Relaxed point defects in GaLaSe2 (R-3m)

Each is one defect in a periodic cell, named by the atoms that it adds and removes. Nearby atoms may have rearranged, and its site needn't be the most stable one. Unless it was free, the lattice is the bulk crystal's, which may come from another functional.

One La vacancy (Ga12La11Se24, charge -3), relaxed in r2SCAN+rVV10:
47
Lattice="-8.6811 2.506 -7.1283 -2.1703 -8.7711 -7.1283 -10.8514 1.253 7.1283" pbc="T T T"
La -10.87 -3.742 -10.699
Se -6.495 -6.22 -9.104
Se -8.629 -2.523 -9.114
Se -10.781 -6.229 -9.012
Se -13.033 -2.516 -9.047
Ga -17.449 -5.021 -7.285
Ga -12.944 -5.012 -6.981
Ga -8.656 -5 -7.016
Ga -10.837 -1.243 -6.91
Se -8.517 -7.628 -5.345
Se -19.6 -3.803 -5.252
Se -15.129 -3.771 -5.301
Se -10.859 -3.57 -5.344
Se -4.355 -7.57 -5.161
Se -8.73 0.011 -5.156
Se -6.569 -3.797 -5.146
Se -12.928 0.047 -5.14
La -17.369 -2.522 -3.72
La -15.112 -6.254 -3.603
La -13.003 -2.544 -3.566
La -4.339 -2.513 -3.572
La -6.493 1.225 -3.564
La -15.205 1.276 -3.566
La -6.585 -6.281 -3.531
La -8.728 -2.573 -3.531
La -10.836 1.264 -3.418
Se -15.28 -1.31 -1.994
Se -2.114 -1.226 -1.993
Se -6.518 -1.271 -1.918
Se -13.182 -4.911 -1.789
Se -10.873 -1.312 -1.84
Se -17.353 2.309 -1.79
Se -13.081 2.509 -1.837
Se -8.531 -4.934 -1.736
Ga -15.209 -3.764 -0.227
Ga -10.892 -3.821 -0.159
Ga -6.519 -3.772 -0.185
Ga -17.373 -0.02 -0.227
Ga -13.009 0.001 0.175
Ga -4.319 -0.008 0.218
Ga -8.627 0.066 0.157
Se -10.999 1.166 1.726
Se -8.657 -2.451 1.83
Se -13.007 -2.502 1.91
Se -15.178 1.256 1.913
La -10.804 -1.191 3.521
Ga -10.876 1.231 7.012

One Ga vacancy (Ga11La12Se24, charge +1, atomic moments summing to 1.3 μB), loosely relaxed in r2SCAN+rVV10:
47
Lattice="-8.6811 2.506 -7.1283 -2.1703 -8.7711 -7.1283 -10.8514 1.253 7.1283" pbc="T T T"
La -10.793 -3.744 -10.59
Se -10.992 -6.342 -9.099
Se -13.006 -2.426 -9.067
Se -6.324 -6.336 -8.895
Se -8.657 -2.323 -8.906
Ga -10.929 -1.151 -7.378
Ga -12.949 -5.132 -7.151
Ga -4.054 -5.532 -7.142
Ga -15.187 -1.258 -7.131
Ga -17.404 -4.879 -6.889
Ga -8.781 -5.055 -6.819
Se -4.264 -7.339 -5.337
Se -6.66 -3.836 -5.328
Se -13.096 -0.05 -5.307
Se -8.478 -0.019 -5.325
Se -15.267 -3.726 -5.197
Se -8.801 -7.431 -5.121
Se -10.838 -3.903 -5.11
Se -19.388 -3.681 -5.064
La -10.838 1.257 -3.863
La -4.411 -2.554 -3.824
La -15.223 -6.307 -3.688
La -13.019 -2.493 -3.596
La -15.173 1.248 -3.602
La -6.515 -6.254 -3.547
La -8.679 -2.513 -3.536
La -6.468 1.298 -3.442
La -10.855 -6.269 -3.279
La -17.277 -2.46 -3.316
Se -2.3 -1.333 -2.078
Se -10.864 -1.102 -2.02
Se -12.889 2.43 -2.028
Se -6.423 -1.289 -1.937
Se -13.211 -4.99 -1.803
Se -8.594 -4.966 -1.835
Se -15.038 -1.163 -1.809
Se -17.429 2.325 -1.812
Ga -12.917 0.059 -0.32
Ga -4.288 -0.14 -0.25
Ga -8.744 0.122 0.012
Ga -17.625 0.506 0.008
Ga -10.752 -3.86 0.236
Se -13.037 -2.688 1.756
Se -15.363 1.329 1.766
Se -8.686 -2.586 1.925
Se -10.702 1.335 1.96
La -10.901 -1.265 3.441

One Ga vacancy (Ga11La12Se24, charge -1), relaxed in r2SCAN+rVV10:
47
Lattice="-8.6811 2.506 -7.1283 -2.1703 -8.7711 -7.1283 -10.8514 1.253 7.1283" pbc="T T T"
La -10.847 -3.772 -10.753
Se -10.853 -6.268 -9.065
Se -6.517 -6.271 -9.03
Se -13.008 -2.512 -9.033
Se -8.687 -2.52 -9.029
Ga -10.815 -1.229 -7.156
Ga -17.391 -5.024 -7.108
Ga -13.008 -5.021 -7.137
Ga -8.683 -5.014 -7.094
Se -13.003 0.007 -5.287
Se -8.708 -7.483 -5.224
Se -4.372 -7.474 -5.249
Se -15.185 -3.769 -5.237
Se -10.831 -3.798 -5.226
Se -6.55 -3.78 -5.229
Se -19.474 -3.724 -5.231
Se -8.656 -0.052 -5.247
La -10.824 1.269 -3.654
La -6.509 -6.277 -3.552
La -17.344 -2.498 -3.555
La -13.003 -2.512 -3.591
La -4.346 -2.51 -3.59
La -15.185 1.266 -3.592
La -6.514 1.262 -3.623
La -15.177 -6.271 -3.52
La -10.865 -6.273 -3.48
La -8.69 -2.502 -3.548
Se -13.04 -4.961 -1.89
Se -2.22 -1.282 -1.906
Se -15.143 -1.23 -1.912
Se -10.863 -1.211 -1.915
Se -6.504 -1.243 -1.907
Se -17.318 2.464 -1.889
Se -12.991 2.474 -1.916
Se -8.683 -5.017 -1.849
Ga -15.162 -3.803 -0.014
Ga -10.876 -3.779 0.027
Ga -6.504 -3.757 -0.006
Ga -17.383 0.04 -0.004
Ga -13.007 -0.002 -0.039
Ga -8.685 0.013 0.003
Ga -4.294 0.014 -0.037
Se -13.001 -2.494 1.889
Se -8.689 -2.494 1.892
Se -15.174 1.261 1.887
Se -10.833 1.257 1.927
La -10.847 -1.24 3.618

One Se vacancy (Ga12La12Se23, charge +2), loosely relaxed in r2SCAN+rVV10:
47
Lattice="-8.6811 2.506 -7.1283 -2.1703 -8.7711 -7.1283 -10.8514 1.253 7.1283" pbc="T T T"
Ga -10.882 -6.275 -14.106
La -10.829 -3.587 -10.661
Se -6.45 -6.182 -9.078
Se -8.577 -2.487 -9.075
Se -13.027 -2.398 -9.056
Ga -17.369 -5.056 -7.186
Ga -10.879 -1.213 -7.233
Ga -8.722 -5.038 -6.96
Ga -12.958 -5.021 -6.946
Se -15.033 -3.857 -5.377
Se -6.721 -3.873 -5.35
Se -13.024 0.003 -5.252
Se -8.71 -7.496 -5.198
Se -10.845 -3.782 -5.201
Se -4.235 -7.554 -5.06
Se -19.64 -3.811 -5.132
Se -8.67 0.113 -5.064
La -4.369 -2.534 -3.757
La -17.34 -2.487 -3.741
La -15.158 -6.278 -3.554
La -13.033 -2.528 -3.568
La -11.002 1.167 -3.576
La -15.217 1.258 -3.563
La -6.509 -6.285 -3.531
La -10.833 -6.243 -3.458
La -8.702 -2.489 -3.526
La -6.369 1.197 -3.541
Se -8.637 -4.988 -1.858
Se -15.268 -1.296 -1.931
Se -10.915 -1.276 -1.857
Se -6.412 -1.309 -1.935
Se -2.273 -1.308 -1.95
Se -17.359 2.473 -1.851
Se -13.069 2.466 -1.855
Se -13.052 -4.986 -1.846
Ga -15.218 -3.777 -0.117
Ga -6.458 -3.724 -0.104
Ga -17.392 -0.012 -0.12
Ga -12.995 0.02 -0.092
Ga -4.323 -0.044 -0.106
Ga -10.896 -3.747 -0.047
Ga -8.659 0.063 0.184
Se -8.688 -2.31 1.755
Se -12.955 -2.544 1.864
Se -15.196 1.332 1.873
Se -10.794 1.292 1.892
La -10.854 -1.216 3.568

One Se vacancy (Ga12La12Se23, charge -2), loosely relaxed in r2SCAN+rVV10:
47
Lattice="-8.6811 2.506 -7.1283 -2.1703 -8.7711 -7.1283 -10.8514 1.253 7.1283" pbc="T T T"
La -10.877 -3.824 -10.544
Se -6.493 -6.36 -8.995
Se -13.058 -2.45 -9.024
Se -8.73 -2.404 -8.988
Ga -10.805 -1.243 -7.169
Ga -12.719 -5.175 -7.146
Ga -8.979 -5.18 -7.145
Ga -17.312 -4.968 -7.081
Ga -4.343 -5.035 -7.057
Ga -15.176 -1.265 -7.119
Ga -6.537 -1.227 -7.082
Ga -8.696 2.494 -7.063
Se -8.729 -7.479 -5.322
Se -10.82 -3.81 -5.311
Se -12.974 -0.004 -5.267
Se -8.719 -0.026 -5.252
Se -4.336 -7.522 -5.201
Se -15.316 -3.707 -5.212
Se -6.424 -3.708 -5.238
Se -19.543 -3.753 -5.133
La -15.19 -6.236 -3.625
La -6.505 -6.24 -3.597
La -13.026 -2.522 -3.626
La -8.656 -2.499 -3.584
La -4.296 -2.478 -3.564
La -15.198 1.247 -3.643
La -10.846 -6.26 -3.548
La -10.825 1.281 -3.48
La -6.592 1.278 -3.478
La -17.394 -2.524 -3.429
Se -13.037 -4.997 -1.919
Se -8.66 -4.995 -1.915
Se -10.87 -1.274 -1.917
Se -6.468 -1.263 -1.883
Se -15.149 -1.22 -1.87
Se -2.082 -1.2 -1.928
Se -17.358 2.484 -1.926
Se -13.082 2.519 -1.928
Ga -13.105 -0.069 -0.142
Ga -4.321 0.021 -0.063
Ga -8.691 0.397 -0.126
Ga -10.811 -3.755 0.061
Se -10.796 1.307 1.816
Se -13.002 -2.618 1.862
Se -8.698 -2.648 1.913
Se -15.256 1.303 1.872
La -10.827 -1.25 3.483

One Se vacancy (Ga12La12Se23, charge -4), relaxed in r2SCAN+rVV10:
47
Lattice="-8.6811 2.506 -7.1283 -2.1703 -8.7711 -7.1283 -10.8514 1.253 7.1283" pbc="T T T"
La -10.712 -3.729 -10.685
Se -6.34 -6.36 -8.915
Se -8.643 -2.323 -8.912
Ga -10.492 -6.165 -8.81
Se -12.818 -2.411 -8.834
Ga -12.603 -5.034 -8.582
Ga -17.45 -5.02 -7.221
Ga -6.505 -1.301 -7.06
Ga -4.464 -5.083 -6.973
Ga -10.72 -1.274 -6.986
Ga -15.184 -1.279 -6.796
Se -4.37 -7.455 -5.284
Se -19.431 -3.696 -5.206
Se -8.449 -7.467 -5.115
Se -6.386 -3.792 -5.06
Se -15.206 -3.619 -5.111
Se -10.838 -3.567 -5.137
Se -13.026 -0.021 -5.146
Se -8.737 0.04 -5.136
La -10.782 -6.209 -3.798
La -15.142 -6.223 -3.61
La -15.239 1.257 -3.628
La -8.634 -2.483 -3.501
La -6.495 1.285 -3.544
La -4.297 -2.47 -3.432
La -12.992 -2.446 -3.427
La -10.857 1.392 -3.359
La -6.348 -6.353 -3.256
La -17.396 -2.55 -3.302
Se -12.911 -5.068 -1.933
Se -8.732 -5.041 -1.853
Se -6.496 -1.178 -1.858
Se -2.061 -1.155 -1.855
Se -17.372 2.623 -1.937
Se -15.225 -1.202 -1.792
Se -10.773 -1.208 -1.803
Se -13.391 2.325 -1.72
Ga -8.497 0.27 -0.369
Ga -13.037 -7.483 -0.101
Ga -10.724 -3.794 0.06
Ga -13.037 0.053 0.148
Ga -4.307 0.211 0.106
Se -15.114 1.212 1.935
Se -10.861 1.26 1.886
Se -8.724 -2.689 1.988
Se -13.022 -2.445 1.966
La -10.826 -1.21 3.548

One Se vacancy (Ga12La12Se23, charge +1, atomic moments summing to 0.3 μB), loosely relaxed in r2SCAN+rVV10:
47
Lattice="-8.6811 2.506 -7.1283 -2.1703 -8.7711 -7.1283 -10.8514 1.253 7.1283" pbc="T T T"
Ga -10.861 -6.261 -14.108
La -10.844 -3.733 -10.602
Se -6.459 -6.195 -9.05
Se -8.598 -2.493 -9.05
Se -13.043 -2.413 -9.065
Ga -10.874 -1.181 -7.197
Ga -17.377 -5.062 -7.139
Ga -12.957 -5.041 -6.986
Ga -8.725 -5.04 -7.012
Se -15.089 -3.821 -5.338
Se -6.655 -3.839 -5.327
Se -8.718 -7.489 -5.224
Se -4.287 -7.532 -5.151
Se -19.597 -3.792 -5.176
Se -10.848 -3.799 -5.226
Se -12.952 0.046 -5.226
Se -8.671 0.063 -5.151
La -17.347 -2.494 -3.691
La -4.362 -2.515 -3.74
La -15.196 -6.272 -3.572
La -6.515 -6.277 -3.554
La -13.016 -2.497 -3.594
La -8.697 -2.498 -3.555
La -15.185 1.258 -3.59
La -10.837 -6.253 -3.464
La -10.871 1.245 -3.506
La -6.484 1.251 -3.477
Se -2.251 -1.297 -1.952
Se -13.059 -4.978 -1.886
Se -8.64 -4.986 -1.875
Se -15.228 -1.273 -1.943
Se -10.894 -1.274 -1.866
Se -6.443 -1.314 -1.939
Se -17.355 2.46 -1.886
Se -13.06 2.483 -1.864
Ga -15.195 -3.787 -0.093
Ga -6.459 -3.725 -0.114
Ga -4.297 -0.053 -0.073
Ga -17.397 0.011 -0.095
Ga -13.033 -0.003 -0.091
Ga -10.906 -3.743 -0.008
Ga -8.677 0.077 0.149
Se -8.686 -2.378 1.793
Se -12.964 -2.602 1.896
Se -10.801 1.288 1.884
Se -15.249 1.355 1.894
La -10.861 -1.248 3.558

One Se vacancy (Ga12La12Se23, charge -1, atomic moments summing to 0.4 μB), loosely relaxed in r2SCAN+rVV10:
47
Lattice="-8.6811 2.506 -7.1283 -2.1703 -8.7711 -7.1283 -10.8514 1.253 7.1283" pbc="T T T"
Ga -10.848 -6.249 -14.233
La -10.866 -3.855 -10.55
Se -6.48 -6.372 -8.99
Se -13.048 -2.456 -9.043
Se -8.749 -2.411 -8.982
Ga -12.69 -5.207 -7.161
Ga -10.836 -1.214 -7.189
Ga -8.985 -5.188 -7.14
Ga -17.341 -4.994 -7.069
Ga -4.308 -5.037 -7.068
Ga -15.208 -1.273 -7.117
Ga -6.521 -1.212 -7.09
Se -8.741 -7.448 -5.3
Se -10.826 -3.833 -5.295
Se -4.339 -7.503 -5.217
Se -15.329 -3.688 -5.198
Se -6.431 -3.709 -5.23
Se -12.95 0.04 -5.226
Se -8.685 -0.009 -5.226
Se -19.521 -3.737 -5.137
La -15.216 -6.239 -3.657
La -13.025 -2.5 -3.658
La -15.192 1.251 -3.672
La -6.506 -6.241 -3.593
La -8.658 -2.513 -3.587
La -4.301 -2.478 -3.589
La -10.838 -6.254 -3.502
La -10.806 1.283 -3.498
La -6.6 1.294 -3.454
La -17.398 -2.522 -3.394
Se -13.068 -4.993 -1.945
Se -8.644 -4.992 -1.895
Se -10.884 -1.292 -1.938
Se -6.48 -1.282 -1.918
Se -15.124 -1.207 -1.904
Se -2.1 -1.208 -1.947
Se -17.366 2.457 -1.948
Se -13.08 2.497 -1.94
Ga -13.064 -0.023 -0.167
Ga -4.317 0 -0.085
Ga -8.688 0.39 -0.038
Ga -10.835 -3.769 0.089
Se -10.756 1.317 1.829
Se -8.7 -2.657 1.927
Se -13.011 -2.641 1.909
Se -15.297 1.333 1.901
La -10.843 -1.28 3.469

One Se vacancy (Ga12La12Se23, charge -3, atomic moments summing to 0.5 μB), loosely relaxed in r2SCAN+rVV10:
47
Lattice="-8.6811 2.506 -7.1283 -2.1703 -8.7711 -7.1283 -10.8514 1.253 7.1283" pbc="T T T"
La -10.78 -3.771 -10.593
Se -6.394 -6.358 -8.944
Ga -10.778 -6.297 -8.914
Se -12.94 -2.517 -8.875
Se -8.649 -2.343 -8.911
Ga -12.587 -5.071 -7.756
Ga -17.397 -4.984 -7.218
Ga -6.508 -1.271 -7.12
Ga -10.736 -1.288 -6.985
Ga -4.419 -5.026 -6.881
Ga -15.181 -1.296 -6.838
Se -8.47 -7.494 -5.187
Se -4.348 -7.425 -5.216
Se -19.45 -3.684 -5.174
Se -10.823 -3.531 -5.15
Se -13.052 -0.046 -5.181
Se -8.663 0.007 -5.178
Se -6.367 -3.71 -5.097
Se -15.208 -3.62 -5.094
La -10.808 -6.204 -3.856
La -15.133 -6.218 -3.604
La -15.182 1.277 -3.606
La -8.625 -2.46 -3.48
La -10.823 1.285 -3.529
La -6.488 1.298 -3.511
La -6.444 -6.239 -3.443
La -12.99 -2.465 -3.421
La -4.267 -2.461 -3.409
La -17.377 -2.518 -3.325
Se -17.324 2.637 -1.979
Se -12.891 -5.088 -1.949
Se -8.751 -5.055 -1.913
Se -2.023 -1.165 -1.88
Se -10.79 -1.196 -1.825
Se -6.477 -1.177 -1.826
Se -15.196 -1.143 -1.796
Se -13.075 2.495 -1.836
Ga -8.659 0.179 -0.333
Ga -12.983 -7.463 -0.157
Ga -10.732 -3.851 0.099
Ga -13.042 0.08 0.126
Ga -4.316 0.206 0.07
Se -15.136 1.229 1.945
Se -10.891 1.235 1.864
Se -8.656 -2.662 1.99
Se -13.036 -2.467 1.964
La -10.802 -1.24 3.523

One interstitial La atom (Ga12La13Se24, charge +3), loosely relaxed in r2SCAN+rVV10:
49
Lattice="-8.6811 2.506 -7.1283 -2.1703 -8.7711 -7.1283 -10.8514 1.253 7.1283" pbc="T T T"
La -10.848 -3.816 -10.611
Se -10.926 -6.332 -9.015
Se -6.406 -6.32 -8.962
Se -8.653 -2.431 -8.965
Se -12.995 -2.784 -8.846
Ga -4.315 -5.593 -7.335
Ga -6.984 -0.984 -7.307
Ga -12.97 -5.094 -7.173
Ga -17.423 -5.009 -7.076
Ga -8.636 -4.993 -6.977
Ga -15.311 -1.35 -6.981
Ga -10.753 -1.347 -7.049
Se -13.015 -0.027 -5.358
Se -4.366 -7.45 -5.324
Se -15.238 -3.761 -5.29
Se -8.621 -0.098 -5.315
Se -8.638 -7.41 -5.25
Se -19.51 -3.775 -5.193
Se -10.724 -3.799 -5.239
Se -6.45 -3.738 -4.869
La -15.195 1.293 -3.774
La -12.966 -2.562 -3.749
La -10.834 1.245 -3.739
La -15.183 -6.298 -3.636
La -10.877 -6.3 -3.576
La -17.384 -2.547 -3.583
La -6.538 1.256 -3.474
La -6.506 -6.296 -3.423
La -8.696 -2.523 -3.405
La -4.327 -2.523 -2.711
Se -15.106 -1.215 -2.296
Se -13.081 -5.037 -1.909
Se -10.919 -1.138 -1.904
Se -17.37 2.43 -1.909
Se -12.946 2.366 -1.92
Se -8.797 -5.109 -1.779
Se -1.921 -1.13 -1.78
Se -6.716 -1.121 -1.712
Ga -12.575 0.252 -0.272
Ga -12.966 -7.505 -0.062
Ga -8.727 0.062 -0.047
Ga -10.826 -3.873 0.057
Ga -4.352 0.109 0.059
La -15.211 -1.289 0.532
Se -8.697 -2.592 1.836
Se -10.858 1.224 1.803
Se -13.204 -2.482 2.275
Se -15.261 1.054 2.272
La -10.845 -1.26 3.504

One interstitial La atom (Ga12La13Se24, charge +2, atomic moments summing to 0.4 μB), loosely relaxed in r2SCAN+rVV10:
49
Lattice="-8.6811 2.506 -7.1283 -2.1703 -8.7711 -7.1283 -10.8514 1.253 7.1283" pbc="T T T"
La -10.85 -3.802 -10.585
Se -10.89 -6.311 -8.972
Se -6.44 -6.281 -8.966
Se -8.635 -2.468 -8.968
Se -13.014 -2.712 -8.834
Ga -4.347 -5.617 -7.287
Ga -7.022 -0.99 -7.293
Ga -12.982 -5.064 -7.148
Ga -17.413 -5.032 -7.089
Ga -10.797 -1.31 -7.077
Ga -8.643 -5.014 -7.012
Ga -15.298 -1.345 -7.017
Se -4.343 -7.465 -5.272
Se -15.228 -3.818 -5.283
Se -8.622 -0.065 -5.27
Se -12.973 -0.002 -5.334
Se -8.647 -7.415 -5.245
Se -19.581 -3.804 -5.211
Se -10.723 -3.811 -5.241
Se -6.459 -3.754 -4.934
La -12.965 -2.555 -3.756
La -15.185 1.286 -3.766
La -10.836 1.24 -3.664
La -15.184 -6.303 -3.572
La -10.854 -6.289 -3.57
La -17.411 -2.56 -3.649
La -6.53 1.244 -3.462
La -6.514 -6.302 -3.431
La -8.689 -2.522 -3.426
La -4.337 -2.527 -2.937
Se -15.146 -1.25 -2.332
Se -13.044 -5.015 -1.901
Se -10.913 -1.184 -1.888
Se -17.35 2.448 -1.907
Se -12.976 2.388 -1.89
Se -8.763 -5.084 -1.779
Se -6.658 -1.172 -1.702
Se -1.996 -1.172 -1.745
Ga -12.513 0.275 -0.184
Ga -12.963 -7.505 -0.036
Ga -8.683 0.034 -0.021
Ga -4.334 0.04 0.043
Ga -10.88 -3.82 0.056
La -15.193 -1.272 0.479
Se -8.735 -2.542 1.846
Se -10.866 1.225 1.844
Se -13.139 -2.511 2.186
Se -15.237 1.12 2.189
La -10.863 -1.257 3.556

One interstitial Ga atom (Ga13La12Se24, charge +1), loosely relaxed in r2SCAN+rVV10:
49
Lattice="-8.6811 2.506 -7.1283 -2.1703 -8.7711 -7.1283 -10.8514 1.253 7.1283" pbc="T T T"
La -10.825 -3.764 -10.605
Se -10.951 -6.289 -8.994
Se -13.025 -2.488 -9.012
Se -6.387 -6.271 -8.916
Se -8.645 -2.516 -8.946
Ga -4.318 -5.502 -7.268
Ga -13.003 -5.02 -7.154
Ga -10.872 -1.267 -7.164
Ga -17.375 -5.019 -7.071
Ga -15.175 -1.286 -7.116
Ga -8.649 2.469 -7.064
Ga -8.729 -4.967 -6.952
Ga -6.647 -1.085 -6.981
Se -4.313 -7.447 -5.313
Se -13.026 -0.019 -5.26
Se -8.732 -7.458 -5.195
Se -19.558 -3.803 -5.185
Se -15.195 -3.771 -5.228
Se -10.807 -3.795 -5.163
Se -8.596 -0.024 -5.193
Se -6.73 -3.822 -5.148
La -15.199 -6.299 -3.607
La -17.386 -2.53 -3.586
La -13 -2.531 -3.624
La -4.332 -2.505 -3.638
La -15.191 1.298 -3.634
La -10.847 1.256 -3.639
La -10.857 -6.273 -3.461
La -6.525 -6.27 -3.515
La -8.706 -2.51 -3.409
La -6.507 1.268 -3.411
Se -15.172 -1.234 -2.087
Se -6.446 -1.296 -1.854
Se -2.221 -1.267 -1.877
Se -10.941 -1.163 -1.859
Se -12.983 2.449 -1.893
Se -8.671 -5.056 -1.827
Se -13.133 -5.025 -1.814
Se -17.316 2.476 -1.819
Ga -4.342 -0.106 -0.064
Ga -12.792 0.123 -0.051
Ga -8.702 0.049 0.076
Ga -10.837 -3.754 0.176
Ga -15.202 -1.644 0.435
Se -8.707 -2.51 1.915
Se -10.802 1.225 1.897
Se -12.833 -2.591 1.966
Se -15.278 1.386 1.968
La -10.833 -1.26 3.661

One interstitial Ga atom (Ga13La12Se24, charge +3), relaxed in r2SCAN+rVV10:
49
Lattice="-8.6811 2.506 -7.1283 -2.1703 -8.7711 -7.1283 -10.8514 1.253 7.1283" pbc="T T T"
La -10.834 -3.762 -10.613
Se -10.881 -6.286 -9.053
Se -6.552 -6.201 -8.923
Se -13.039 -2.651 -8.899
Se -8.644 -2.576 -8.926
Ga -21.613 -4.962 -7.114
Ga -17.413 -4.956 -7.091
Ga -12.994 -5.043 -7.126
Ga -8.658 -5 -7.08
Ga -10.802 -1.317 -7.074
Ga -4.376 -4.977 -7.019
Ga -15.289 -1.309 -7.032
Ga -6.5 -1.301 -7.018
Se -13.025 -0.002 -5.307
Se -8.697 -7.45 -5.238
Se -4.323 -7.38 -5.247
Se -15.235 -3.831 -5.186
Se -10.801 -3.808 -5.238
Se -19.492 -3.735 -5.188
Se -8.553 -0.05 -5.247
Se -6.475 -3.734 -5.092
La -10.791 1.29 -3.8
La -13.013 -2.559 -3.731
La -15.233 1.287 -3.731
La -10.859 -6.268 -3.518
La -6.526 -6.263 -3.533
La -17.351 -2.503 -3.537
La -8.692 -2.519 -3.532
La -6.501 1.27 -3.483
La -15.195 -6.206 -3.295
La -4.397 -2.54 -3.198
Se -15.032 -1.16 -1.918
Se -10.97 -1.14 -1.928
Se -12.983 2.345 -1.929
Se -8.736 -5.044 -1.836
Se -12.961 -4.94 -1.845
Se -6.645 -1.199 -1.77
Se -17.27 2.521 -1.845
Se -2.15 -1.246 -1.721
Ga -13.009 0.006 -1.119
Ga -10.83 -3.829 0.035
Ga -8.692 0.04 -0.002
Ga -4.367 0.071 0.058
Ga -13.05 -0.014 1.235
Se -8.764 -2.508 1.941
Se -13.069 -2.347 2.048
Se -15.079 1.136 2.048
Se -11.02 1.157 2.018
La -10.802 -1.285 3.829

One interstitial Ga atom (Ga13La12Se24, charge -1), loosely relaxed in r2SCAN+rVV10:
49
Lattice="-8.6811 2.506 -7.1283 -2.1703 -8.7711 -7.1283 -10.8514 1.253 7.1283" pbc="T T T"
La -10.982 -3.592 -10.861
Se -10.987 -6.084 -9.059
Se -8.78 -2.566 -9.034
Se -6.356 -6.26 -8.943
Se -13.015 -2.475 -8.909
Ga -4.297 -5.836 -7.42
Ga -13.066 -4.959 -7.246
Ga -17.282 -4.941 -7.238
Ga -8.907 -4.858 -7.059
Ga -15.168 -1.268 -7.125
Ga -10.838 -1.298 -7.146
Ga -8.54 2.301 -6.987
Ga -4.331 -3.925 -5.925
Se -4.319 -7.716 -5.495
Se -8.696 -7.458 -5.262
Se -7.011 -3.672 -5.321
Se -13.007 0.018 -5.258
Se -19.586 -3.773 -5.204
Se -15.218 -3.714 -5.22
Se -10.884 -3.728 -5.199
Se -8.651 0.076 -5.09
La -6.361 -6.093 -3.781
La -15.155 -6.291 -3.686
La -17.413 -2.474 -3.583
La -13.045 -2.471 -3.584
La -15.13 1.333 -3.579
La -10.775 -6.217 -3.507
La -4.353 -2.464 -3.539
La -10.885 1.281 -3.52
La -8.764 -2.428 -3.418
La -6.569 1.336 -3.394
Se -15.228 -1.244 -2.056
Se -13.01 2.718 -1.987
Se -8.517 -5.026 -1.914
Se -2.195 -1.205 -1.875
Se -17.183 2.603 -1.85
Se -13.107 -5.023 -1.821
Se -6.523 -1.253 -1.846
Se -11.003 -1.198 -1.841
Ga -4.381 -0.171 -0.015
Ga -10.665 -3.622 0.138
Ga -13.519 -0.285 0.178
Ga -16.907 -0.239 0.22
Ga -8.762 0.103 0.164
Se -12.523 -2.404 1.858
Se -8.656 -2.428 1.937
Se -10.717 1.251 1.985
Se -15.305 1.407 2.033
La -10.749 -1.2 3.783

One interstitial Ga atom (Ga13La12Se24, charge -3), loosely relaxed in r2SCAN+rVV10:
49
Lattice="-8.6811 2.506 -7.1283 -2.1703 -8.7711 -7.1283 -10.8514 1.253 7.1283" pbc="T T T"
La -11.002 -3.588 -10.823
Se -6.753 -5.998 -9.079
Se -8.722 -2.522 -9.087
Se -10.882 -6.082 -9.032
Se -13.047 -2.457 -8.862
Ga -4.33 -6.256 -7.516
Ga -8.779 -4.824 -7.286
Ga -17.297 -5.007 -7.225
Ga -13.093 -4.968 -7.058
Ga -10.793 -1.232 -7.097
Ga -8.768 2.413 -7
Ga -4.314 -4.232 -5.968
Se -8.624 -7.465 -5.303
Se -19.713 -3.776 -5.3
Se -10.851 -3.685 -5.264
Se -6.955 -3.66 -5.277
Se -4.353 -7.795 -5.19
Se -15.174 -3.836 -5.197
Se -12.944 0.128 -5.242
Se -8.794 0.079 -5.11
La -17.478 -2.447 -3.804
La -6.364 -6.094 -3.722
La -13.023 -2.455 -3.669
La -10.756 -6.184 -3.593
La -4.355 -2.54 -3.613
La -15.137 1.362 -3.566
La -6.57 1.314 -3.532
La -8.744 -2.425 -3.44
La -10.881 1.262 -3.307
La -15.172 -6.191 -3.247
Se -15.281 -1.282 -2.242
Se -8.542 -4.988 -1.886
Se -12.734 -4.806 -1.872
Se -17.196 2.666 -1.851
Se -13.069 2.736 -1.892
Se -2.206 -1.355 -1.821
Se -10.989 -1.285 -1.802
Se -6.522 -1.241 -1.845
Ga -6.463 -3.691 -0.076
Ga -10.811 -3.646 -0.062
Ga -4.22 -0.04 -0.008
Ga -16.628 -0.45 0.199
Ga -13.7 -0.438 0.222
Ga -8.701 0.094 0.206
Se -12.556 -2.374 1.9
Se -8.64 -2.276 1.894
Se -10.844 1.35 2.073
Se -15.131 1.387 2.134
La -10.742 -1.141 3.765

One interstitial Ga atom (Ga13La12Se24, charge +2, atomic moments summing to 0.6 μB), relaxed in r2SCAN+rVV10:
49
Lattice="-8.6811 2.506 -7.1283 -2.1703 -8.7711 -7.1283 -10.8514 1.253 7.1283" pbc="T T T"
La -10.851 -3.772 -10.647
Se -10.856 -6.269 -9.031
Se -6.563 -6.235 -8.941
Se -13.022 -2.6 -8.925
Se -8.681 -2.569 -8.943
Ga -21.654 -4.985 -7.081
Ga -13.017 -4.968 -7.111
Ga -8.703 -5.024 -7.096
Ga -17.371 -4.931 -7.108
Ga -10.842 -1.307 -7.063
Ga -6.534 -1.315 -7.055
Ga -4.413 -5.001 -7.048
Ga -15.227 -1.279 -7.015
Se -13.038 -0.01 -5.279
Se -8.685 -7.517 -5.196
Se -4.331 -7.473 -5.217
Se -19.534 -3.759 -5.202
Se -15.18 -3.788 -5.158
Se -10.859 -3.76 -5.198
Se -6.445 -3.719 -5.151
Se -8.638 -0.011 -5.214
La -6.516 -6.252 -3.556
La -17.376 -2.517 -3.554
La -13.016 -2.493 -3.576
La -8.677 -2.52 -3.558
La -15.179 1.25 -3.585
La -10.845 1.259 -3.65
La -10.857 -6.264 -3.54
La -6.517 1.261 -3.517
La -15.183 -6.213 -3.333
La -4.372 -2.527 -3.288
Se -8.725 -5.039 -1.867
Se -12.959 -4.969 -1.834
Se -15.263 -1.288 -1.799
Se -10.776 -1.231 -1.823
Se -6.592 -1.211 -1.8
Se -2.157 -1.245 -1.753
Se -17.29 2.538 -1.838
Se -12.972 2.552 -1.825
Ga -13.022 -0.001 -1.307
Ga -10.78 -3.803 0.02
Ga -8.643 -0.019 0.011
Ga -4.378 0.038 0.064
Ga -13.03 -0.009 1.082
Se -8.707 -2.482 1.968
Se -13.037 -2.347 1.995
Se -15.059 1.159 1.993
Se -11.006 1.164 1.98
La -10.805 -1.273 3.796
